Relaxed structures from a DFT study of these cases:
- an O vacancy with added 2 H near the interface of amorphous HfO2 on amorphous InGaZnO4
- an O vacancy near the interface of amorphous HfO2 on amorphous InGaZnO4

They can include metastable forms and reference structures, such as a clean host or a free molecule. Learned potentials proposed many of the starting structures, and made any amorphous part.

A periodic cell (Ga20H2Hf40In20O159Zn20, charge +2), relaxed in HSE06:
261
Lattice="11 0 0 0 11 0 0 0 26.3517" pbc="T T T"
O 7.956 1.106 0.046
O 6.044 8.482 0.136
In 1.694 9.378 0.261
O 4.39 5.75 0.418
O 5.158 0.206 0.516
Ga 0.842 4.356 0.705
O 3.409 8.338 0.682
O 10.351 5.619 0.803
In 9.648 2.103 0.901
Zn 5.16 2.144 1.011
O 0.166 7.989 1.219
O 7.691 9.843 1.513
Zn 6.895 7.506 1.6
O 7.139 5.457 1.725
In 4.801 9.66 1.805
Zn 7.222 0.694 1.928
In 9.69 9.531 1.928
In 1.916 1.054 1.958
O 0.727 2.824 1.98
O 1.784 5.416 1.955
O 0.787 10.289 1.975
Ga 8.99 5.542 2.102
In 3.622 6.625 2.105
O 3.594 2.264 2.225
O 6.543 2.52 2.369
O 8.674 7.45 2.375
O 9.236 3.721 2.558
Ga 0.669 6.816 2.571
O 9.251 0.946 2.668
O 5.25 7.843 2.811
Zn 2.905 3.906 2.922
Zn 6.108 4.309 3.011
O 3.259 10.502 2.987
O 2.087 7.78 3.238
O 5.853 10.987 3.289
O 4.414 5.068 3.518
O 10.378 5.972 3.617
Ga 1.703 9.61 3.642
Zn 4.323 1.163 3.719
Zn 8.142 2.511 3.706
In 0.023 3.894 3.747
O 10.178 9.324 4.011
O 1.305 0.571 4.216
In 10.231 0.47 4.536
In 8.927 7.594 4.507
O 1.855 4.175 4.551
Ga 6.883 10.534 4.697
In 5.599 7.502 4.787
O 6.914 3.409 4.926
O 7.24 8.813 4.923
O 7.233 6.21 4.977
O 8.226 0.742 5.197
O 10.248 2.673 5.195
O 3.916 2.294 5.294
O 1.716 9.091 5.521
In 3.541 4.395 5.685
O 3.921 6.486 5.857
Zn 5.669 2.316 6.002
O 5.923 0.277 6.091
Ga 7.114 4.789 6.102
In 2.027 0.603 6.201
Ga 2.851 7.929 6.307
O 4.556 8.754 6.333
O 9.835 7.392 6.39
Zn 10.966 8.946 6.5
O 10.907 10.905 6.479
Ga 4.386 10.55 6.758
Ga 10.701 3.06 6.926
Ga 7.859 0.975 7.01
O 5.475 4.649 6.99
O 8.362 4.748 7.435
O 0.102 4.781 7.487
Ga 9.7 6 7.533
Zn 5.2 6.805 7.491
O 1.051 1.948 7.621
O 6.585 2.123 7.733
O 9.294 2.115 7.785
O 2.985 4.25 7.761
O 2.087 7.582 7.967
O 8.353 10.6 8.099
Zn 1.709 5.621 8.331
O 6.86 7.306 8.374
In 10.455 0.367 8.477
O 5.261 10.321 8.473
O 0.022 9.266 8.551
Ga 4.727 4.271 8.75
Zn 2.255 2.731 8.888
In 7.903 3.255 8.976
In 7.194 9.213 8.979
H 4.638 9.838 9.034
O 4.504 6.121 9.151
Zn 5.508 1.188 9.32
O 9.831 6.559 9.319
Ga 1.78 8.923 9.367
O 4.164 2.612 9.464
O 1.888 10.798 9.664
O 6.328 4.391 9.902
Ga 10.224 8.291 9.883
H 2.807 10.991 9.939
O 3.424 8.555 10.227
O 2.065 5.508 10.29
O 10.107 0.868 10.43
O 7.056 1.697 10.366
In 6.391 6.531 10.351
Ga 3.388 6.722 10.518
O 8.826 9.185 10.609
O 6.196 8.755 10.749
O 4.399 0.253 10.804
O 1.644 2.553 10.811
O 8.896 3.8 10.758
Ga 9.539 5.533 10.845
O 0.817 8.062 10.764
In 8.342 0.429 11.362
Zn 0.756 0.707 11.445
Ga 4.634 9.507 11.353
In 3.596 1.967 11.564
O 8.123 6.444 11.562
Zn 6.903 3.283 11.672
Ga 1.688 4.282 11.67
O 4.742 6.601 11.773
O 10.925 5.025 11.91
O 3.556 3.957 12.093
In 9.783 3.14 12.629
In 8.492 8.409 12.595
O 0.599 10.075 12.572
Ga 0.953 8.3 12.668
O 7.992 2.01 12.887
Ga 4.601 5.193 12.889
O 7.738 10.382 13.018
O 6.248 4.384 13.145
O 4.297 9.35 13.095
O 10.98 1.607 13.164
O 10.34 7.521 13.244
O 2.825 1.126 13.301
O 1.97 6.86 13.29
O 1.307 3.982 13.582
Zn 7.705 5.709 13.743
O 7.237 7.541 13.88
O 9.411 4.627 14.006
Zn 5.717 8.534 14.018
Zn 10.608 10.752 14.005
Hf 0.26 5.776 14.089
Zn 3.149 10.394 14.235
Hf 1.582 2.192 14.491
Hf 7.461 0.899 14.64
O 4.324 5.596 14.664
O 1.862 8.915 14.85
O 5.71 2.236 15.126
Hf 3.035 7.287 15.246
O 9.123 10.91 15.228
O 0.786 0.372 15.544
Hf 5.617 4.217 15.463
O 8.527 2.34 15.686
O 7.338 5.092 15.655
O 1.682 5.805 15.7
O 4.773 8.26 15.653
O 6.154 10.771 15.759
O 2.998 2.723 15.874
O 0.203 2.82 15.909
O 10.246 6.001 15.879
O 3.325 10.834 16.122
Hf 9.204 4.279 16.193
Hf 10.069 1.19 16.533
Hf 4.59 1.248 16.587
Hf 1.335 9.722 16.763
O 7.593 7.81 16.961
O 10.845 8.231 17.141
Hf 6.063 9.107 17.091
O 2.451 7.835 17.178
O 5.403 4.329 17.393
Hf 0.655 6.397 17.406
Hf 1.808 3.315 17.527
O 10.922 4.325 17.655
O 10.411 10.584 17.748
O 8.35 4.613 17.965
O 5.937 1.51 18.075
O 5.236 7.506 18.144
Hf 6.805 6.106 18.21
Hf 9.071 8.659 18.155
O 9.363 1.935 18.28
O 3.513 2.256 18.293
O 7.632 10.087 18.332
O 2.214 10.229 18.429
O 2.137 5.139 18.523
O 4.979 10.057 18.592
O 1.045 1.916 18.65
Hf 3.573 8.518 19.068
Hf 5.264 3.232 19.207
Hf 9.854 3.72 19.291
O 10.634 6.182 19.31
O 8.178 7.166 19.295
Hf 9.877 0.387 19.636
Hf 6.343 0.275 19.747
Hf 2.628 0.819 19.721
O 1.723 7.773 19.737
O 5.887 5.275 19.767
O 10.056 9.116 19.915
O 6.88 2.522 20.231
O 4.612 1.3 20.41
Hf 1.409 5.774 20.352
O 8.689 4.728 20.535
O 8.2 0.065 20.724
O 0.634 0.188 20.661
O 9.802 2.146 20.736
O 0.444 4.042 20.7
O 4.291 7.628 20.734
O 3.035 9.936 20.669
O 4.18 3.849 20.808
Hf 9.301 6.614 20.955
Hf 0.859 9.127 21.064
O 2.32 2.023 21.388
O 6.05 9.971 21.481
Hf 4.691 5.738 21.606
O 0.19 7.039 21.747
Hf 7.537 3.612 21.785
Hf 0.437 2.267 21.89
O 8.01 7.838 21.89
O 2.559 5.922 21.98
Hf 4.156 2.353 22.34
O 6.523 5.264 22.322
Hf 4.234 9.256 22.294
Hf 7.963 9.791 22.347
O 2.121 8.689 22.638
O 10.146 9.579 22.559
O 4.08 0.267 22.872
O 6.189 2.464 22.919
O 8.953 5.601 22.854
O 5.118 7.434 23.136
O 8.767 2.891 23.229
O 4.171 4.309 23.218
Hf 1.569 6.953 23.434
O 0.643 0.844 23.473
O 0.446 3.42 23.538
Hf 7.275 6.77 23.586
O 8.549 0.139 23.979
O 7.284 8.815 24.096
O 3.273 2.147 24.329
Hf 9.714 4.436 24.343
Hf 10.432 10.435 24.361
O 4.001 9.317 24.526
O 6.157 0.347 24.631
Hf 7.366 2.018 24.563
O 0.121 6.044 24.58
O 2.985 6.364 24.704
Hf 4.16 0.282 24.902
O 5.933 5.914 24.922
O 0.649 8.66 24.925
Hf 1.23 2.08 25.014
Hf 3.975 4.388 25.168
O 8.537 6.457 25.23
Hf 4.602 7.465 25.301
O 8.198 3.692 25.525
O 5.54 3.146 25.758
Hf 7.337 10.036 25.769
O 10.862 0.777 25.946
O 10.727 3.325 25.922
Hf 10.202 7.309 25.851
O 9.342 9.278 25.89
O 2.239 3.731 26.012
O 2.413 0.402 26.182
Zn 6.778 4.793 26.281

A periodic cell (Ga20H2Hf40In20O159Zn20, charge +2), relaxed in HSE06:
261
Lattice="11 0 0 0 11 0 0 0 26.3517" pbc="T T T"
O 7.838 1.098 0.084
O 6.051 8.468 0.123
In 1.709 9.357 0.268
O 4.39 5.764 0.445
O 5.166 0.118 0.488
Ga 0.887 4.401 0.711
O 3.439 8.342 0.678
In 9.523 2.191 0.808
Zn 5.217 2.05 0.89
O 10.408 5.663 0.885
O 0.2 8.018 1.142
O 7.716 9.809 1.51
O 7.205 5.501 1.607
Zn 6.981 7.58 1.597
In 4.815 9.616 1.84
In 1.908 1.064 1.884
In 9.731 9.517 1.865
Zn 7.273 0.621 2.026
O 0.849 2.933 2.047
O 1.844 5.44 2.012
O 0.787 10.326 1.971
O 3.631 2.217 2.105
Ga 9.004 5.597 2.196
In 3.65 6.672 2.171
O 6.431 2.435 2.438
O 8.775 7.48 2.351
Ga 0.688 6.862 2.51
O 9.224 3.776 2.613
Zn 6.084 4.312 2.602
O 9.194 1.082 2.692
Zn 2.892 3.845 2.773
O 5.357 7.796 2.8
O 3.28 10.572 2.95
O 2.051 7.911 3.122
O 4.471 4.901 3.379
O 5.937 10.867 3.376
Zn 4.503 1.18 3.556
Zn 8.07 2.553 3.681
O 10.511 6.008 3.667
Ga 1.769 9.692 3.693
In 0.032 3.945 3.755
O 10.161 9.366 3.939
O 1.246 0.668 4.193
In 10.164 0.421 4.533
O 7.678 5.998 4.537
O 1.973 3.891 4.634
In 9.081 7.637 4.557
In 5.788 7.158 4.742
Ga 6.85 10.352 4.855
O 3.695 6.738 4.966
O 7.024 3.202 5.148
O 7.237 8.619 5.056
O 4.027 2.261 5.172
O 10.478 2.619 5.248
O 8.219 0.561 5.311
In 3.815 4.71 5.473
O 1.866 9.265 5.537
In 2.011 1.989 5.578
Ga 7.343 4.815 5.897
Zn 5.656 2.146 6.077
Ga 2.952 7.907 6.124
O 5.926 0.086 6.289
O 5.688 5.559 6.311
H 0.776 10.65 6.344
O 9.872 7.41 6.501
O 10.821 10.659 6.515
O 4.655 8.469 6.736
Zn 0.408 8.533 6.842
Ga 10.594 3.045 7.039
Ga 7.757 0.857 7.108
O 8.391 4.768 7.421
O 1.863 7.25 7.432
Ga 4.691 10.202 7.388
H 3.302 10.935 7.41
O 1.113 1.96 7.476
O 3.353 4.296 7.487
O 0.091 4.716 7.544
Ga 9.754 6.013 7.637
Zn 5.481 6.97 7.705
O 9.262 2.038 7.813
O 6.538 2.128 7.781
Zn 1.839 5.451 8.143
O 8.421 10.502 8.138
In 10.355 0.249 8.517
O 7.116 7.217 8.68
O 0.428 9.377 8.803
In 7.869 3.304 8.969
Ga 4.451 4.262 9.047
O 5.602 10.293 8.973
Zn 2.105 2.038 9.107
O 4.519 6.16 9.191
In 7.379 9.144 9.259
O 10.07 6.613 9.395
Zn 5.562 1.213 9.478
O 3.998 2.505 9.483
O 6.187 4.327 9.923
Ga 1.973 9.503 9.934
O 3.587 8.665 9.995
Ga 10.575 8.273 10.07
O 2.125 0.262 10.216
O 2.169 5.463 10.163
O 7.218 1.787 10.337
O 10.131 0.878 10.433
In 6.362 6.461 10.525
Ga 3.3 6.875 10.474
O 8.957 3.864 10.676
O 9.065 9.097 10.661
O 1.462 2.623 10.883
Ga 9.577 5.58 10.853
O 1.18 8.146 11.006
O 6.368 8.662 11.074
Ga 4.821 9.708 11.103
O 5.002 0.525 11.306
In 8.392 0.511 11.428
Zn 0.685 0.704 11.623
In 3.428 1.782 11.564
Ga 1.682 4.307 11.614
O 8.143 6.38 11.644
Zn 6.789 3.203 11.718
O 4.607 6.591 11.828
O 10.958 5.085 11.928
O 3.519 3.858 12.03
In 9.763 3.189 12.568
In 8.504 8.401 12.633
O 0.26 10.014 12.611
O 4.079 9.287 12.756
O 7.94 2.065 12.929
Ga 4.481 5.104 12.877
Ga 0.97 8.367 12.993
O 6.189 4.411 13.129
O 8.03 10.433 13.099
O 10.801 1.596 13.24
O 2.623 0.991 13.291
O 10.338 7.454 13.297
O 1.949 6.749 13.394
Zn 5.437 8.188 13.471
O 1.266 3.921 13.573
Zn 7.693 5.73 13.728
O 7.129 7.554 13.85
O 9.374 4.606 14.014
Zn 10.318 10.749 14.041
Hf 0.231 5.701 14.106
Zn 3.239 10.295 14.151
Hf 1.482 2.135 14.488
Hf 7.441 0.944 14.694
O 4.241 5.498 14.667
O 1.786 8.856 14.757
O 5.679 2.245 15.124
Hf 2.954 7.147 15.232
O 4.681 8.199 15.319
Hf 5.624 4.22 15.445
O 9.002 10.896 15.449
O 0.699 0.336 15.545
O 8.487 2.365 15.732
O 7.313 5.159 15.668
O 6.091 10.813 15.747
O 2.932 2.633 15.847
O 1.642 5.669 15.791
O 0.158 2.814 15.932
O 10.209 6.018 15.889
O 3.348 10.726 16.041
Hf 9.172 4.292 16.211
Hf 4.533 1.233 16.551
Hf 10.049 1.193 16.613
Hf 1.305 9.732 16.736
Hf 5.828 9.015 16.772
O 7.52 8.062 16.946
O 2.395 7.85 17.119
O 10.799 8.261 17.149
O 5.365 4.301 17.368
Hf 0.597 6.411 17.429
Hf 1.773 3.355 17.482
O 10.878 4.346 17.647
O 10.49 10.613 17.846
O 5.092 7.408 17.922
O 8.305 4.652 17.973
O 5.858 1.476 18.054
Hf 6.747 6.12 18.194
Hf 9.044 8.772 18.152
O 9.344 2.005 18.32
O 3.47 2.271 18.265
O 2.271 10.262 18.355
O 2.102 5.152 18.537
O 5.106 9.931 18.504
O 1.032 1.975 18.64
O 7.976 10.423 18.594
Hf 3.552 8.506 19.01
Hf 5.208 3.21 19.165
O 8.125 7.205 19.215
Hf 9.838 3.808 19.319
O 10.601 6.13 19.324
Hf 9.667 0.441 19.657
Hf 2.559 0.846 19.683
O 5.848 5.292 19.732
O 1.681 7.778 19.683
Hf 6.318 0.26 19.751
O 9.99 8.929 19.994
O 6.838 2.51 20.168
O 4.557 1.285 20.375
Hf 1.393 5.776 20.365
O 0.516 0.183 20.624
O 8.651 4.805 20.56
O 2.997 9.929 20.613
O 0.443 4.038 20.724
O 4.27 7.609 20.66
O 9.702 2.224 20.768
O 4.164 3.839 20.798
O 8.111 0.195 20.945
Hf 9.279 6.729 20.91
Hf 0.818 9.127 21.025
O 2.275 2.001 21.384
O 5.992 9.937 21.443
Hf 4.68 5.731 21.593
Hf 7.521 3.566 21.719
O 0.188 7.044 21.746
Hf 0.39 2.243 21.867
O 7.914 7.856 21.864
O 2.559 5.941 21.982
Hf 4.195 9.235 22.237
Hf 4.122 2.343 22.317
O 6.521 5.227 22.298
Hf 7.903 9.802 22.399
O 2.085 8.706 22.603
O 10.061 9.574 22.597
O 4.036 0.239 22.84
O 6.158 2.435 22.874
O 8.98 5.691 22.872
O 5.099 7.411 23.083
O 8.691 2.942 23.249
O 4.153 4.299 23.214
Hf 1.56 6.977 23.434
O 0.606 0.843 23.477
O 0.404 3.407 23.525
Hf 7.26 6.755 23.536
O 8.509 0.142 24.047
O 7.252 8.784 24.123
O 3.251 2.121 24.31
Hf 9.718 4.439 24.313
Hf 10.407 10.434 24.373
O 3.966 9.28 24.492
O 6.112 0.334 24.59
Hf 7.294 2.02 24.556
O 0.121 6.044 24.591
O 2.982 6.371 24.705
Hf 4.117 0.242 24.854
O 5.894 5.888 24.876
O 0.634 8.663 24.914
Hf 1.216 2.099 25.003
Hf 4.017 4.411 25.169
O 8.505 6.362 25.265
Hf 4.599 7.469 25.305
O 8.296 3.59 25.62
O 5.6 3.129 25.696
Hf 10.177 7.293 25.844
Hf 7.295 10.045 25.777
O 10.777 3.384 25.944
O 9.319 9.257 25.885
O 10.8 0.842 25.957
O 2.278 3.742 26.016
O 2.373 0.386 26.136
Zn 6.968 4.912 26.138

A periodic cell (Ga20H2Hf40In20O159Zn20, charge +3, net moment 1 μB), relaxed in HSE06:
261
Lattice="11 0 0 0 11 0 0 0 26.3517" pbc="T T T"
O 7.885 0.978 0.03
O 6.03 8.383 0.138
In 1.722 9.309 0.214
O 4.4 5.655 0.447
O 5.146 0.112 0.503
Ga 0.905 4.313 0.735
O 3.395 8.23 0.693
In 9.512 2.13 0.795
O 10.414 5.585 0.868
Zn 5.194 2.039 1.033
O 0.197 7.951 1.198
O 7.654 9.728 1.534
Zn 6.934 7.451 1.611
O 7.15 5.377 1.75
In 4.805 9.55 1.774
In 9.71 9.573 1.839
Zn 7.234 0.601 1.937
In 1.93 1.003 1.909
O 0.798 10.254 1.889
O 0.908 2.854 2.046
O 1.815 5.358 2.045
Ga 9.005 5.45 2.115
In 3.618 6.554 2.127
O 3.685 2.098 2.342
O 6.627 2.464 2.321
O 8.725 7.359 2.365
O 9.306 0.818 2.508
Ga 0.646 6.769 2.545
O 9.293 3.63 2.559
O 5.258 7.754 2.812
Zn 2.918 3.754 2.922
O 3.216 10.338 2.939
Zn 6.085 4.235 3.004
O 2.026 7.712 3.331
O 5.86 10.874 3.309
O 4.374 4.966 3.58
Ga 1.589 9.546 3.587
Zn 8.132 2.509 3.713
O 10.421 5.893 3.658
Zn 4.233 0.843 3.757
In 0.118 3.863 3.756
O 10.304 9.296 3.937
O 1.286 0.596 4.106
In 10.234 0.481 4.41
In 9.002 7.559 4.46
O 1.994 3.789 4.677
Ga 7.006 10.527 4.653
In 5.67 7.538 4.786
O 6.816 3.373 4.892
O 7.337 8.796 4.878
O 7.236 6.192 4.956
O 8.285 0.839 5.07
O 10.268 2.695 5.181
O 1.735 9.305 5.548
O 3.921 1.283 5.703
In 3.48 4.695 5.693
O 3.944 6.697 5.81
In 1.828 0.664 6.121
Zn 5.566 2.391 6.069
Ga 7.027 4.78 6.061
O 6.238 0.193 6.175
Ga 2.83 8.091 6.296
O 9.856 7.436 6.361
O 4.551 8.918 6.401
O 10.793 10.971 6.423
Zn 10.924 9.021 6.517
Ga 4.579 10.736 6.735
O 5.328 4.405 6.814
Ga 7.865 1.02 6.949
Ga 10.682 3.119 6.909
O 8.252 4.835 7.413
O 0.042 4.849 7.451
Ga 9.624 6.056 7.507
O 1.022 1.99 7.629
O 6.59 2.158 7.731
O 2.906 4.376 7.733
Zn 5.138 7.45 7.661
O 9.272 2.205 7.758
O 2.08 7.68 7.941
O 8.407 10.697 8.097
Zn 1.621 5.723 8.335
O 6.906 7.501 8.386
In 10.436 0.458 8.476
O 0.031 9.363 8.537
O 5.261 10.498 8.503
Ga 4.691 4.396 8.665
Zn 2.235 2.815 8.88
In 7.88 3.321 8.968
O 4.508 6.268 9.011
In 7.248 9.389 9.077
H 4.588 10.11 9.079
O 9.838 6.621 9.284
Zn 5.505 1.345 9.356
O 4.139 2.74 9.428
Ga 1.791 9.024 9.365
O 1.901 10.892 9.665
O 6.298 4.509 9.798
Ga 10.23 8.354 9.855
H 2.815 0.078 9.966
O 3.443 8.637 10.204
O 2.084 5.581 10.26
In 6.418 6.613 10.318
O 10.125 0.967 10.43
O 7.053 1.81 10.401
Ga 3.41 6.795 10.45
O 8.87 9.275 10.617
O 0.823 8.128 10.733
O 4.38 0.337 10.81
O 1.642 2.646 10.806
O 8.864 3.885 10.762
Ga 9.533 5.609 10.831
O 6.197 8.851 10.764
In 8.377 0.549 11.385
Zn 0.777 0.775 11.438
Ga 4.633 9.581 11.39
O 8.134 6.547 11.523
In 3.588 2.061 11.569
Zn 6.946 3.373 11.706
Ga 1.695 4.378 11.669
O 4.756 6.632 11.687
O 10.923 5.105 11.89
O 3.547 4.042 12.114
In 9.816 3.234 12.64
Ga 0.966 8.346 12.638
In 8.47 8.47 12.587
O 0.714 10.141 12.577
O 8.037 2.084 12.906
Ga 4.619 5.288 12.878
O 7.739 10.457 12.988
O 6.263 4.463 13.149
O 4.309 9.42 13.126
O 10.984 1.658 13.151
O 10.343 7.608 13.244
O 2.831 1.216 13.311
O 1.971 6.91 13.275
O 1.263 4.047 13.576
Zn 7.677 5.846 13.842
O 7.149 7.653 13.834
O 9.386 4.714 14.011
Zn 10.681 10.785 13.999
Hf 0.248 5.856 14.103
Zn 5.846 8.969 14.201
Zn 3.109 10.454 14.217
Hf 1.559 2.259 14.477
Hf 7.497 0.92 14.628
O 4.32 5.609 14.662
O 1.873 8.954 14.879
O 5.723 2.214 15.117
Hf 3.066 7.326 15.237
O 9.186 10.952 15.191
Hf 5.622 4.219 15.431
O 0.83 0.414 15.565
O 6.297 10.563 15.573
O 8.533 2.361 15.713
O 7.319 5.136 15.707
O 1.674 5.856 15.689
O 4.778 8.268 15.683
O 2.97 2.783 15.882
O 0.181 2.854 15.905
O 10.243 6.03 15.904
O 3.412 10.874 16.105
Hf 9.213 4.295 16.198
Hf 10.086 1.2 16.545
Hf 4.498 1.379 16.593
Hf 1.319 9.719 16.772
O 7.596 7.787 16.974
Hf 6.064 9.078 17.113
O 2.454 7.832 17.188
O 10.853 8.236 17.157
O 5.363 4.208 17.354
Hf 0.675 6.41 17.417
Hf 1.777 3.325 17.545
O 10.909 4.328 17.668
O 10.421 10.578 17.746
O 8.348 4.577 17.976
O 5.882 1.422 18.053
O 5.234 7.441 18.134
Hf 6.815 6.077 18.197
Hf 9.071 8.63 18.166
O 9.341 1.904 18.299
O 3.477 2.257 18.305
O 7.654 10.078 18.34
O 2.251 10.222 18.407
O 2.131 5.134 18.532
O 1.014 1.904 18.644
O 5.008 9.955 18.665
Hf 3.569 8.466 19.062
Hf 5.257 3.188 19.205
Hf 9.838 3.685 19.294
O 10.618 6.164 19.324
O 8.165 7.132 19.302
Hf 9.843 0.353 19.64
Hf 2.601 0.781 19.726
O 5.879 5.211 19.738
O 1.701 7.743 19.735
Hf 6.321 0.219 19.759
O 10.048 9.093 19.921
O 6.866 2.454 20.216
O 4.585 1.249 20.406
Hf 1.389 5.746 20.363
O 8.677 4.681 20.556
O 8.178 0.015 20.746
O 0.616 0.162 20.653
O 0.433 4.002 20.697
O 4.277 7.573 20.741
O 2.999 9.887 20.676
O 9.762 2.113 20.764
O 4.177 3.799 20.808
Hf 9.29 6.567 20.962
Hf 0.848 9.094 21.075
O 2.303 1.993 21.389
O 6.032 9.918 21.505
Hf 4.688 5.68 21.6
Hf 7.524 3.534 21.775
O 0.18 6.994 21.763
Hf 0.42 2.227 21.885
O 7.988 7.777 21.899
O 2.553 5.868 21.987
Hf 4.138 2.3 22.331
O 6.526 5.2 22.311
Hf 4.211 9.19 22.29
Hf 7.944 9.733 22.352
O 2.113 8.629 22.648
O 10.135 9.537 22.559
O 4.038 0.199 22.868
O 6.169 2.385 22.908
O 8.963 5.566 22.885
O 4.175 4.254 23.213
O 5.117 7.367 23.153
O 8.706 2.876 23.284
Hf 1.562 6.893 23.44
O 0.638 0.799 23.467
O 0.41 3.374 23.546
Hf 7.277 6.693 23.593
O 8.529 0.086 23.972
O 7.309 8.726 24.118
O 3.275 2.104 24.324
Hf 9.707 4.388 24.376
Hf 10.415 10.402 24.354
O 6.132 0.249 24.597
Hf 7.313 1.938 24.57
O 0.118 5.992 24.607
O 3.972 9.242 24.552
O 2.977 6.283 24.719
Hf 4.14 0.219 24.882
O 5.932 5.809 24.927
O 0.624 8.611 24.915
Hf 1.22 2.043 25.01
Hf 4.005 4.307 25.165
O 8.538 6.323 25.28
Hf 4.593 7.377 25.3
O 8.265 3.535 25.664
O 5.569 3.04 25.755
Hf 7.302 9.954 25.772
O 10.811 0.781 25.919
Hf 10.196 7.254 25.869
O 9.333 9.232 25.915
O 10.782 3.316 25.959
O 2.286 3.658 26.043
O 2.394 0.363 26.159
Zn 6.81 4.717 26.294
